Relaxed crystal structures

MgRh2O4 (Fd-3m), relaxed in HSE06:
{"group": "Fd-3m", "origin": 2, "cell": {"a": 8.509}, "sites": [["Mg", "8a", 0.125, 0.125, 0.125], ["Rh", "16d", 0.5, 0.5, 0.5], ["O", "32e", 0.2606, 0.2606, 0.2606]]}
